Relaxed structures from a DFT study of the aqueous cleavage of the In-O bond of In(OH)2(H2O)-OIn(OH)2(H2O) (a cluster model of In2O3) by H2O2 (keeping its O-O bond); 3 further explicit waters

They can include metastable forms and fragments. Learned potentials proposed many of the starting structures.

The reactants' complex (16 H, 2 In and 12 O atoms, singlet), relaxed in B3LYP-D4 in a continuum of water:
30
pbc="F F F"
O 2.547 0.412 -0.416
In 1.839 0.462 1.528
O 3.093 0.306 3.133
O 0.447 1.998 1.721
O 0.546 -1.24 1.428
In -0.636 -1.625 -0.306
O -1.156 -0.028 -1.546
O -1.07 -3.589 -0.702
O 1.332 -1.69 -1.401
O -0.112 2.989 -0.673
O 0.48 2.019 -1.564
O -2.067 1.151 2.096
O 0.198 -0.812 -3.769
O -2.467 -1.185 0.965
H 2.004 1.079 -0.889
H 3.866 -0.226 2.889
H 0.732 2.666 2.364
H 0.635 -0.05 -4.178
H -2.095 0.2 -1.472
H -1.964 -3.795 -0.39
H 1.129 -1.465 -2.341
H 1.883 -0.908 -1.055
H 0.136 2.645 0.24
H -0.184 1.258 -1.552
H -2.628 1.831 1.692
H -1.129 1.474 1.968
H 0.008 -1.32 2.232
H -0.42 -0.427 -3.098
H -2.34 -0.293 1.422
H -2.606 -1.835 1.673

The products' complex (16 H, 2 In and 12 O atoms, singlet), relaxed in B3LYP-D4 in a continuum of water:
30
pbc="F F F"
O -2.358 0.111 -1.765
In -2.126 -1.863 -1.159
O -3.74 -3.104 -1.326
O -0.333 -2.699 -1.768
O -1.63 -1.513 0.904
In 1.207 0.477 -0.043
O 3.051 1.409 -0.214
O 0.899 -1.244 1.117
O -0.226 1.443 -1.425
O 0.829 1.584 2.695
O 0.294 1.837 1.361
O -2.203 0.973 1.615
O 3.332 2.545 2.178
O 1.564 -0.977 -1.724
H -2.679 0.163 -2.679
H -4.551 -2.572 -1.3
H -0.425 -3.161 -2.614
H -1.272 1.345 1.546
H 3.722 0.786 -0.531
H 1.05 -1.005 2.045
H -1.097 0.903 -1.59
H 0.165 1.594 -2.301
H 1.743 1.966 2.628
H 3.345 2.109 1.277
H -2.457 1.083 2.543
H -1.94 -0.603 1.202
H -0.603 -1.471 1.02
H 4.021 2.097 2.69
H 1.605 -0.54 -2.59
H 0.811 -1.673 -1.79

An intermediate (16 H, 2 In and 12 O atoms, singlet), relaxed in B3LYP-D4 in a continuum of water:
30
pbc="F F F"
O 4.22 0.675 1.754
In 2.395 0.788 0.829
O 2.376 1.993 -0.855
O 0.753 1.137 2.071
O 1.824 -1.015 -0.13
In -0.269 -1.357 -0.683
O -0.29 -3.42 -0.538
O -2.564 -1.324 -1.068
O 0.387 -1.6 -2.901
O -0.486 0.652 -1.4
O 0.51 0.993 -2.401
O -1.145 2.393 0.494
O -3.129 0.568 0.804
O -0.841 -0.851 1.446
H 4.11 0.259 2.623
H 2.155 2.907 -0.618
H 1.015 1.27 2.995
H -2.526 1.356 0.73
H -0.597 -3.672 0.345
H -2.973 -2.165 -0.806
H 0.661 -0.657 -3.036
H 1.19 -2.135 -3.012
H -0.853 1.851 -0.291
H 1.253 1.392 -1.844
H -2.95 -0.638 -0.464
H -0.511 2.099 1.189
H 2.204 -1.797 0.3
H -3.94 0.868 1.24
H -0.238 -0.112 1.782
H -1.742 -0.457 1.445

An intermediate (16 H, 2 In and 12 O atoms, singlet), relaxed in B3LYP-D4 in a continuum of water:
30
pbc="F F F"
O 3.421 -0.392 2.526
In 1.702 0.443 1.793
O 0.44 1.178 3.265
O 1.793 1.834 0.241
O 0.446 -0.914 0.751
In -0.672 -0.415 -1.039
O -2.333 0.147 -2.205
O -0.251 -2.33 -1.811
O -0.842 1.707 -0.207
O -2.48 -0.867 0.508
O -3.725 -0.463 -0.111
O 2.281 -1.901 -2.514
O -1.952 1.102 2.201
O 1.162 0.504 -1.98
H 4.025 -0.582 1.791
H 0.585 0.716 4.105
H 2.399 2.572 0.405
H -2.605 1.585 2.727
H -2.472 -0.502 -2.911
H -0.85 -2.53 -2.546
H 0.082 2.013 -0.006
H -1.309 1.672 0.665
H -2.357 -0.184 1.235
H -3.374 -0.172 -1.02
H 2.44 -2.101 -3.448
H 1.339 -2.195 -2.332
H 0.824 -1.804 0.677
H -1.082 1.108 2.715
H 1.608 1.024 -1.254
H 1.758 -0.253 -2.222
